Relaxed structures from a DFT study of GaEt3 adsorbed on hydroxylated monoclinic HfO2(-111), with 2.3 terminal OH and 2.3 bridging OH per nm²

They can include metastable forms and reference structures, such as a clean host or a free molecule. Learned potentials proposed many of the starting structures, and made any amorphous part.

A slab (C6GaH27Hf36O78), relaxed in r2SCAN+rVV10 with the first 45 atoms held:
148
Lattice="11.8704 0 0 -4.9449 11.0328 0 0 0 32" pbc="T T F"
H 5.751 0.775 5.004
H 0.148 4.439 5
H 6.411 8.122 5.001
O 6.536 0.742 5.556
O 0.933 4.409 5.553
O 7.196 8.091 5.554
H 7.313 2.317 5.789
H 1.708 5.995 5.787
H -3.897 9.674 5.787
O 7.827 3.063 6.194
O 2.221 6.74 6.193
O -3.384 10.418 6.194
O 10.59 0.437 6.717
O 4.985 4.115 6.717
O -0.62 7.793 6.717
O 4.18 0.523 6.891
O -1.425 4.201 6.891
O 4.84 7.878 6.891
O 1.743 1.992 7.309
Hf 9.5 2.307 7.263
O 8.008 5.67 7.308
Hf 3.895 5.984 7.263
O 2.403 9.348 7.307
Hf -1.71 9.662 7.263
Hf 6.26 0.164 7.485
O 8.253 0.694 7.528
Hf 3.756 2.563 7.468
Hf 0.655 3.841 7.484
O 2.648 4.372 7.528
Hf -1.849 6.241 7.467
Hf 6.92 7.519 7.484
O -2.957 8.05 7.527
Hf 4.416 9.918 7.467
Hf 0.508 0.409 7.787
Hf 6.774 4.087 7.787
Hf 1.168 7.764 7.787
O 5.817 2.115 8.188
O 0.213 5.793 8.187
O 6.478 9.47 8.187
O -0.555 2.245 8.378
O 5.71 5.923 8.378
O 0.104 9.6 8.378
O 8.502 3.201 8.729
O 2.897 6.879 8.728
O -2.708 10.556 8.728
O 3.703 2.77 9.433
O -1.906 6.447 9.432
O 4.362 10.129 9.44
O 6.619 0.146 9.795
O 1.01 3.826 9.781
O 7.272 7.513 9.791
O 0.206 0.296 9.944
O 6.47 3.977 9.94
O 0.863 7.656 9.938
Hf 5.497 1.977 10.296
Hf -0.112 5.653 10.292
Hf 6.14 9.34 10.308
Hf -0.266 2.278 10.544
Hf 5.996 5.961 10.55
Hf 0.392 9.635 10.549
O 4.224 0.414 10.602
O -1.383 4.091 10.602
O 4.88 7.769 10.607
O 9.632 1.677 10.691
O 4.024 5.361 10.68
O -1.591 9.037 10.677
Hf -2.694 10.854 10.748
Hf 8.512 3.493 10.75
Hf 2.904 7.172 10.755
Hf 8.371 0.112 11.007
Hf 2.758 3.801 10.979
Hf -2.85 7.47 10.979
O 1.778 1.798 11.345
O 8.032 5.475 11.345
O 2.423 9.147 11.361
O 7.241 1.95 11.508
O 1.628 5.628 11.497
O -3.978 9.306 11.528
O 4.551 3.005 11.843
O -1.059 6.678 11.844
O 5.202 10.326 11.885
O -0.26 2.575 12.565
O 5.994 6.251 12.584
O 0.366 9.898 12.581
O 8.808 3.54 12.911
O 3.2 7.184 12.919
O -2.381 10.884 12.91
O 2.433 3.671 13.076
O -3.185 7.34 13.082
O 3.08 11.015 13.101
Hf 1.484 1.696 13.49
Hf 7.743 5.358 13.495
Hf 2.118 9.032 13.506
O 5.595 1.393 13.744
O -0.003 5.075 13.747
Hf 7.592 1.932 13.803
Hf 4.498 3.216 13.806
Hf 1.989 5.604 13.811
Hf -1.107 6.886 13.804
Hf -3.617 9.297 13.75
O 0.26 0.106 13.896
O 6.272 8.762 13.883
Hf 5.138 10.578 13.882
Hf -1.257 3.476 14.029
O 6.51 3.774 13.984
O 0.898 7.449 14.004
Hf 4.997 7.14 14.07
Hf -0.596 10.835 14.057
O 9.664 1.596 14.367
O 4.068 5.244 14.413
O -1.567 8.915 14.407
O 3.893 8.993 14.539
O 3.266 1.678 14.56
O -2.339 5.348 14.569
O 0.417 2.696 15.094
O 6.708 6.341 15.093
O 1.076 10.065 15.102
H 0.933 3.436 15.509
H 1.595 10.814 15.502
H 7.22 7.034 15.552
O 7.314 1.321 15.721
O 1.708 5.008 15.733
O -3.792 8.766 15.801
H 11.282 0.153 15.912
H -2.883 8.676 16.115
H 8.082 1.27 16.297
H 2.489 4.988 16.293
H 4.884 10.171 16.329
H 4.747 7.62 16.495
H -1.982 10.589 16.674
C 5.765 10.707 16.715
H 1.814 0.856 16.969
H 9.776 1.613 17.179
C 2.459 0.127 17.468
Ga 7.043 9.371 17.499
C 4.828 7.404 17.575
C 10.272 0.773 17.684
H 4.478 6.378 17.724
H 6.9 6.829 17.813
H 3.246 0.686 17.984
H 4.098 8.08 18.027
C 6.239 7.652 18.102
H 11.134 1.203 18.199
C -3.272 10.229 18.396
H 9.593 0.393 18.45
H -2.606 9.475 18.83
H 6.217 7.635 19.197
H -3.65 10.806 19.247

A slab (C6GaH27Hf36O78), relaxed in r2SCAN+rVV10 with the first 45 atoms held:
148
Lattice="11.8704 0 0 -4.9449 11.0328 0 0 0 32" pbc="T T F"
H 5.751 0.775 5.004
H 0.148 4.439 5
H 6.411 8.122 5.001
O 6.536 0.742 5.556
O 0.933 4.409 5.553
O 7.196 8.091 5.554
H 7.313 2.317 5.789
H 1.708 5.995 5.787
H -3.897 9.674 5.787
O 7.827 3.063 6.194
O 2.221 6.74 6.193
O -3.384 10.418 6.194
O 10.59 0.437 6.717
O 4.985 4.115 6.717
O -0.62 7.793 6.717
O 4.18 0.523 6.891
O -1.425 4.201 6.891
O 4.84 7.878 6.891
O 1.743 1.992 7.309
Hf 9.5 2.307 7.263
O 8.008 5.67 7.308
Hf 3.895 5.984 7.263
O 2.403 9.348 7.307
Hf -1.71 9.662 7.263
Hf 6.26 0.164 7.485
O 8.253 0.694 7.528
Hf 3.756 2.563 7.468
Hf 0.655 3.841 7.484
O 2.648 4.372 7.528
Hf -1.849 6.241 7.467
Hf 6.92 7.519 7.484
O -2.957 8.05 7.527
Hf 4.416 9.918 7.467
Hf 0.508 0.409 7.787
Hf 6.774 4.087 7.787
Hf 1.168 7.764 7.787
O 5.817 2.115 8.188
O 0.213 5.793 8.187
O 6.478 9.47 8.187
O -0.555 2.245 8.378
O 5.71 5.923 8.378
O 0.104 9.6 8.378
O 8.502 3.201 8.729
O 2.897 6.879 8.728
O -2.708 10.556 8.728
O 3.702 2.765 9.433
O -1.909 6.445 9.431
O 4.362 10.129 9.442
O 6.62 0.147 9.798
O 1.009 3.823 9.78
O 7.271 7.513 9.792
O 0.206 0.297 9.943
O 6.471 3.975 9.939
O 0.864 7.659 9.939
Hf 5.498 1.975 10.296
Hf -0.113 5.651 10.289
Hf 6.139 9.342 10.311
Hf -0.267 2.276 10.544
Hf 5.997 5.957 10.542
O 4.224 0.415 10.605
O -1.382 4.089 10.606
O 4.882 7.768 10.613
Hf 0.392 9.638 10.56
O 9.63 1.676 10.689
O 4.023 5.36 10.675
O -1.589 9.037 10.681
Hf -2.692 10.855 10.748
Hf 8.512 3.491 10.751
Hf 2.902 7.173 10.751
Hf 8.373 0.11 11.014
Hf 2.758 3.799 10.977
Hf -2.851 7.47 10.979
O 8.034 5.471 11.345
O 1.775 1.795 11.35
O 2.424 9.149 11.363
O 7.24 1.947 11.514
O 1.627 5.628 11.491
O -3.973 9.311 11.523
O 4.554 3.006 11.841
O -1.063 6.677 11.834
O 5.206 10.33 11.892
O -0.27 2.555 12.567
O 5.994 6.23 12.575
O 0.371 9.911 12.592
O 8.803 3.541 12.914
O 3.196 7.182 12.906
O -2.386 10.885 12.925
O 2.43 3.673 13.069
O -3.196 7.331 13.082
O 3.085 11.012 13.114
Hf 1.473 1.692 13.498
Hf 7.743 5.357 13.498
Hf 2.119 9.032 13.506
O -0.005 5.067 13.728
Hf -3.61 9.301 13.748
O 5.594 1.396 13.759
Hf 7.592 1.934 13.809
Hf 4.496 3.223 13.802
Hf 1.986 5.603 13.803
Hf -1.106 6.879 13.792
O 6.283 8.746 13.837
Hf 5.144 10.57 13.897
O 0.256 0.099 13.957
Hf -1.259 3.476 14.027
O 6.508 3.779 13.989
Hf 4.995 7.14 14.032
O 0.901 7.443 13.999
Hf -0.594 10.845 14.088
O 9.661 1.596 14.378
O 4.063 5.252 14.411
O -1.548 8.884 14.356
O 3.261 1.695 14.543
O 3.9 8.971 14.549
O -2.342 5.347 14.574
O 0.411 2.713 15.091
O 6.677 6.36 15.108
O 1.1 10.059 15.101
H 0.927 3.458 15.501
H 1.607 10.804 15.516
H 7.182 7.046 15.58
O 7.31 1.359 15.736
O 1.697 5.002 15.724
O -3.71 8.875 15.829
H -2.798 8.64 16.048
H 5.651 9.642 16.023
H 10.806 0.407 16.163
H 8.08 1.317 16.309
H 2.472 4.966 16.291
H -1.423 10.283 16.273
H 1.783 1.18 16.646
C 5.766 10.493 16.709
H 4.208 0.75 16.966
C -1.459 10.975 17.134
H 3.614 10.459 17.189
C 2.065 0.436 17.395
Ga -4.289 10.057 17.45
C 4.591 10.516 17.683
H 7.548 6.842 17.772
H 5.945 7.515 18.016
H -1.066 10.365 17.953
H 9.55 0.39 18.293
H 2.046 0.963 18.355
H 4.636 9.673 18.377
C 6.922 7.376 18.492
C 7.552 8.707 18.904
H 6.769 6.698 19.338
H -3.31 8.539 19.296
H 6.986 9.144 19.735

A slab (C6GaH27Hf36O78), relaxed in r2SCAN+rVV10 with the first 45 atoms held:
148
Lattice="11.8704 0 0 -4.9449 11.0328 0 0 0 32" pbc="T T F"
H 5.751 0.775 5.004
H 0.148 4.439 5
H 6.411 8.122 5.001
O 6.536 0.742 5.556
O 0.933 4.409 5.553
O 7.196 8.091 5.554
H 7.313 2.317 5.789
H 1.708 5.995 5.787
H -3.897 9.674 5.787
O 7.827 3.063 6.194
O 2.221 6.74 6.193
O -3.384 10.418 6.194
O 10.59 0.437 6.717
O 4.985 4.115 6.717
O -0.62 7.793 6.717
O 4.18 0.523 6.891
O -1.425 4.201 6.891
O 4.84 7.878 6.891
O 1.743 1.992 7.309
Hf 9.5 2.307 7.263
O 8.008 5.67 7.308
Hf 3.895 5.984 7.263
O 2.403 9.348 7.307
Hf -1.71 9.662 7.263
Hf 6.26 0.164 7.485
O 8.253 0.694 7.528
Hf 3.756 2.563 7.468
Hf 0.655 3.841 7.484
O 2.648 4.372 7.528
Hf -1.849 6.241 7.467
Hf 6.92 7.519 7.484
O -2.957 8.05 7.527
Hf 4.416 9.918 7.467
Hf 0.508 0.409 7.787
Hf 6.774 4.087 7.787
Hf 1.168 7.764 7.787
O 5.817 2.115 8.188
O 0.213 5.793 8.187
O 6.478 9.47 8.187
O -0.555 2.245 8.378
O 5.71 5.923 8.378
O 0.104 9.6 8.378
O 8.502 3.201 8.729
O 2.897 6.879 8.728
O -2.708 10.556 8.728
O 3.702 2.765 9.433
O -1.909 6.445 9.431
O 4.362 10.129 9.442
O 6.62 0.147 9.798
O 1.009 3.823 9.78
O 7.271 7.513 9.792
O 0.206 0.297 9.943
O 6.471 3.975 9.939
O 0.864 7.659 9.939
Hf 5.498 1.975 10.296
Hf -0.113 5.651 10.289
Hf 6.139 9.342 10.312
Hf -0.267 2.276 10.544
Hf 5.997 5.957 10.542
O 4.224 0.415 10.605
O -1.382 4.089 10.606
O 4.882 7.768 10.614
Hf 0.392 9.638 10.56
O 9.63 1.676 10.689
O 4.023 5.36 10.675
O -1.589 9.037 10.681
Hf -2.692 10.855 10.748
Hf 8.512 3.491 10.751
Hf 2.902 7.173 10.751
Hf 8.373 0.11 11.014
Hf 2.758 3.799 10.977
Hf -2.851 7.47 10.979
O 8.034 5.471 11.345
O 1.775 1.795 11.351
O 2.424 9.149 11.363
O 7.241 1.947 11.514
O 1.627 5.628 11.491
O -3.973 9.311 11.523
O 4.554 3.006 11.841
O -1.063 6.677 11.834
O 5.206 10.33 11.892
O -0.27 2.555 12.567
O 5.995 6.23 12.575
O 0.371 9.911 12.592
O 8.803 3.541 12.914
O 3.195 7.182 12.907
O -2.385 10.885 12.925
O 2.43 3.673 13.069
O -3.196 7.331 13.082
O 3.086 11.012 13.114
Hf 1.473 1.692 13.498
Hf 7.743 5.357 13.499
Hf 2.119 9.032 13.506
O -0.005 5.067 13.729
Hf -3.61 9.301 13.748
O 5.594 1.396 13.759
Hf 7.592 1.934 13.809
Hf 4.496 3.223 13.802
Hf 1.986 5.603 13.803
Hf -1.106 6.879 13.793
O 6.283 8.746 13.837
Hf 5.144 10.57 13.898
O 0.256 0.099 13.956
Hf -1.259 3.476 14.027
O 6.508 3.779 13.989
Hf 4.995 7.14 14.032
O 0.901 7.443 13.999
Hf -0.594 10.845 14.088
O 9.661 1.596 14.379
O 4.063 5.252 14.411
O -1.548 8.884 14.356
O 3.261 1.695 14.543
O 3.901 8.971 14.55
O -2.342 5.347 14.574
O 0.411 2.713 15.091
O 6.677 6.36 15.108
O 1.1 10.059 15.101
H 0.927 3.458 15.501
H 1.607 10.805 15.516
H 7.181 7.046 15.581
O 7.309 1.359 15.736
O 1.697 5.001 15.724
O -3.709 8.877 15.829
H -2.797 8.642 16.047
H 5.659 9.641 16.018
H 10.807 0.407 16.163
H 8.08 1.317 16.309
H 2.472 4.965 16.29
H -1.421 10.285 16.275
H 1.786 1.183 16.646
C 5.768 10.492 16.706
H 4.21 0.754 16.966
C -1.458 10.978 17.135
H 3.615 10.448 17.178
C 2.066 0.438 17.394
Ga -4.288 10.06 17.45
C 4.589 10.508 17.676
H 7.566 6.845 17.774
H 5.958 7.51 18.013
H -1.064 10.37 17.954
H 9.542 0.382 18.287
H 2.047 0.966 18.355
H 4.634 9.665 18.369
C 6.935 7.376 18.492
C 7.558 8.711 18.904
H 6.784 6.699 19.338
H -3.304 8.548 19.298
H 6.989 9.145 19.735

A slab (C6GaH27Hf36O78), relaxed in r2SCAN+rVV10 with the first 45 atoms held:
148
Lattice="11.8704 0 0 -4.9449 11.0328 0 0 0 32" pbc="T T F"
H 5.751 0.775 5.004
H 0.148 4.439 5
H 6.411 8.122 5.001
O 6.536 0.742 5.556
O 0.933 4.409 5.553
O 7.196 8.091 5.554
H 7.313 2.317 5.789
H 1.708 5.995 5.787
H -3.897 9.674 5.787
O 7.827 3.063 6.194
O 2.221 6.74 6.193
O -3.384 10.418 6.194
O 10.59 0.437 6.717
O 4.985 4.115 6.717
O -0.62 7.793 6.717
O 4.18 0.523 6.891
O -1.425 4.201 6.891
O 4.84 7.878 6.891
O 1.743 1.992 7.309
Hf 9.5 2.307 7.263
O 8.008 5.67 7.308
Hf 3.895 5.984 7.263
O 2.403 9.348 7.307
Hf -1.71 9.662 7.263
Hf 6.26 0.164 7.485
O 8.253 0.694 7.528
Hf 3.756 2.563 7.468
Hf 0.655 3.841 7.484
O 2.648 4.372 7.528
Hf -1.849 6.241 7.467
Hf 6.92 7.519 7.484
O -2.957 8.05 7.527
Hf 4.416 9.918 7.467
Hf 0.508 0.409 7.787
Hf 6.774 4.087 7.787
Hf 1.168 7.764 7.787
O 5.817 2.115 8.188
O 0.213 5.793 8.187
O 6.478 9.47 8.187
O -0.555 2.245 8.378
O 5.71 5.923 8.378
O 0.104 9.6 8.378
O 8.502 3.201 8.729
O 2.897 6.879 8.728
O -2.708 10.556 8.728
O 3.698 2.769 9.433
O -1.903 6.453 9.441
O 4.363 10.124 9.432
O 6.614 0.148 9.78
O 1.007 3.836 9.791
O 7.28 7.501 9.796
O 0.205 0.298 9.939
O 6.468 3.979 9.938
O 0.866 7.651 9.945
Hf 5.492 1.975 10.293
Hf -0.126 5.664 10.31
Hf 6.157 9.331 10.296
Hf -0.269 2.281 10.544
Hf 0.393 9.633 10.544
O 4.222 0.413 10.602
O -1.385 4.091 10.607
Hf 5.998 5.958 10.552
O 4.884 7.769 10.603
O 9.629 1.684 10.679
O 4.015 5.359 10.678
Hf 2.911 7.176 10.748
O -1.578 9.031 10.693
Hf 8.508 3.495 10.754
Hf -2.698 10.847 10.751
Hf 8.363 0.123 10.978
Hf 2.755 3.792 10.979
Hf -2.839 7.465 11.011
O 1.767 1.795 11.346
O 2.438 9.153 11.345
O 8.028 5.47 11.363
O 7.232 1.95 11.496
O 1.628 5.628 11.527
O -3.968 9.302 11.511
O 4.545 3.001 11.844
O 5.213 10.361 11.842
O -1.066 6.647 11.889
O -0.27 2.571 12.576
O 5.973 6.22 12.584
O 0.4 9.931 12.564
O 8.8 3.508 12.913
O 3.225 7.207 12.91
O -2.405 10.897 12.914
O 2.417 3.66 13.082
O -3.184 7.331 13.11
O 3.093 11.028 13.073
Hf 1.476 1.681 13.499
Hf 7.724 5.353 13.511
Hf 2.143 9.052 13.49
O 5.599 1.397 13.746
Hf 1.989 5.62 13.749
O 6.255 8.749 13.744
Hf 7.591 1.926 13.81
Hf 4.496 3.209 13.805
Hf -3.618 9.287 13.806
Hf 5.158 10.573 13.805
O 0.007 5.085 13.87
Hf -1.127 6.896 13.89
O 0.919 7.46 13.894
O 0.244 0.098 13.987
Hf -1.268 3.463 14.048
O 6.502 3.77 14.007
Hf -0.598 10.83 14.03
Hf 5.008 7.159 14.06
O 9.671 1.574 14.412
O 4.04 5.235 14.4
O -1.546 8.95 14.365
O 3.261 1.672 14.572
O -2.37 5.298 14.557
O 3.927 9.038 14.554
O 0.418 2.671 15.096
O 6.68 6.387 15.104
O 1.076 10.05 15.093
H 7.199 7.136 15.506
H 1.592 10.792 15.507
H 0.934 3.365 15.552
O 7.31 1.318 15.728
O 7.972 8.677 15.722
O 1.814 5.075 15.793
H 0.065 7.503 15.9
H 2.721 4.976 16.109
H 8.085 1.29 16.295
H -1.379 6.481 16.338
H -3.135 8.63 16.306
H 3.602 6.938 16.578
C -0.499 7.028 16.711
H 2.465 8.244 16.893
H -1.435 8.968 17.166
C 3.125 7.521 17.382
H -0.643 3.581 17.473
Ga 0.797 5.711 17.498
H 1.758 2.702 17.58
C -0.933 8.134 17.673
H 3.928 8.088 17.864
C 0.092 3.989 18.18
H -0.068 8.571 18.178
C 2.368 6.602 18.342
H -1.605 7.757 18.448
C 1.173 2.947 18.472
H 0.761 2.003 18.843
H 3.05 5.861 18.772
H -0.478 4.199 19.093
H 1.877 3.311 19.224
H 2.006 7.191 19.192

The free adsorbate (C6GaH15), relaxed in r2SCAN+rVV10:
22
C6GaH15
Ga 0.289 -0.392 0.01
C 2.638 1.408 -0.044
C 2.097 0.131 0.599
H 3.633 1.671 0.327
H 2.715 1.308 -1.129
H 1.985 2.262 0.148
H 2.066 0.234 1.691
H 2.774 -0.712 0.419
C -1.876 -2.413 0.009
C -0.504 -2.097 0.604
H -1.832 -2.495 -1.079
H -2.285 -3.355 0.388
H -2.603 -1.63 0.237
H -0.558 -2.064 1.699
H 0.209 -2.899 0.383
C -1.448 1.897 -0.129
C -0.77 0.882 -1.063
H -2.129 1.411 0.574
H -0.718 2.453 0.464
H -2.035 2.634 -0.684
H -0.122 1.408 -1.769
H -1.526 0.357 -1.652
